Relaxed structures from a DFT study of a free-standing (101) film of 8 cation layers cut from polar orthorhombic (Pca21) Hf0.5Zr0.5O2; polar axis c, Hf and Zr in alternate planes, with 1 × (O replaced by N on the positive face and O replaced by F on the negative face) per 37 Å² cell

They can include metastable forms, forms that only their symmetry keeps from distorting, and reference structures, such as a clean host or a free molecule. Many lattices were held, and may come from another functional. Learned potentials proposed many of the starting structures, and made any amorphous part.

A film (1 F, 8 Hf, 1 N, 30 O and 8 Zr atoms), relaxed in r2SCAN+rVV10:
48
Lattice="5.0387 0 0 0 7.3042 0 0 0 29.4" pbc="T T F"
O 2.074 5.847 6.976
O 2.126 2.134 7.676
O 4.519 3.383 7.811
Zr 1.272 4.172 7.78
Hf 1.453 0.195 8.019
O 0.215 5.928 8.622
Zr 3.635 2.269 9.297
N 2.728 0.127 9.506
O 0.3 1.182 9.546
O 2.291 4.088 9.539
Hf 3.755 5.633 9.885
O 4.7 3.881 10.509
Zr 1.391 0.359 11.247
O 2.728 2.111 11.304
O 4.698 6.557 11.469
Hf 1.351 3.722 11.575
O 2.332 5.605 11.557
O 0.385 1.992 12.298
O 2.33 0.222 13.187
O 0.376 4.631 13.245
Zr 3.704 5.734 13.182
Hf 3.699 1.831 13.334
O 2.73 3.695 13.34
O 4.68 0.112 14.132
O 4.675 2.707 15.038
Zr 1.343 3.815 14.969
O 2.707 5.64 15.04
O 2.315 1.809 15.146
Hf 1.344 7.259 15.191
O 0.336 5.504 15.89
Zr 3.692 1.951 16.757
O 2.35 3.751 16.811
O 0.392 0.806 16.914
Hf 3.703 5.343 16.978
O 2.78 7.25 17.008
O 4.7 3.576 17.659
Zr 1.413 0.095 18.63
O 2.643 1.961 18.663
O 2.243 5.357 18.74
O 4.756 6.099 18.758
Hf 1.225 3.476 18.934
O 0.33 1.567 19.583
Zr 3.544 5.426 20.278
O 4.913 3.931 20.434
O 2.811 0.055 20.456
Hf 3.706 2.052 20.591
O 2.457 3.68 20.673
F 4.105 1.669 22.424

A film (1 F, 8 Hf, 1 N, 30 O and 8 Zr atoms), relaxed in r2SCAN+rVV10:
48
Lattice="5.0387 0 0 0 7.3042 0 0 0 29.1" pbc="T T F"
O 2.061 5.844 6.986
O 2.117 2.13 7.691
O 4.512 3.376 7.82
Zr 1.263 4.17 7.794
Hf 1.443 0.191 8.032
O 0.205 5.924 8.636
Zr 3.627 2.266 9.306
N 2.717 0.123 9.52
O 0.289 1.176 9.556
O 2.285 4.086 9.552
Hf 3.747 5.631 9.902
O 4.695 3.878 10.52
Zr 1.38 0.354 11.259
O 2.719 2.111 11.316
O 4.688 6.555 11.486
Hf 1.341 3.721 11.591
O 2.325 5.599 11.573
O 0.375 1.987 12.303
O 2.321 0.218 13.196
Zr 3.693 5.732 13.203
Hf 3.688 1.824 13.331
O 0.37 4.633 13.265
O 2.724 3.692 13.36
O 4.672 0.109 14.146
O 4.682 2.687 15.029
Zr 1.341 3.824 14.99
O 2.698 5.65 15.061
O 2.306 1.802 15.158
Hf 1.33 7.249 15.211
O 0.323 5.5 15.923
Zr 3.713 1.942 16.72
O 2.371 3.767 16.808
O 0.375 0.77 16.928
Hf 3.695 5.342 17.042
O 2.778 7.247 17.055
O 4.728 3.542 17.633
O 2.635 2.03 18.631
Zr 1.387 0.028 18.663
O 2.271 5.341 18.815
O 4.781 6.023 18.846
Hf 1.201 3.561 18.953
O 0.313 1.518 19.583
O 2.723 0.135 20.411
Hf 3.596 1.989 20.367
O 4.857 3.799 20.415
Zr 3.611 5.395 20.492
O 2.428 3.607 20.756
F 4.404 6.129 22.114
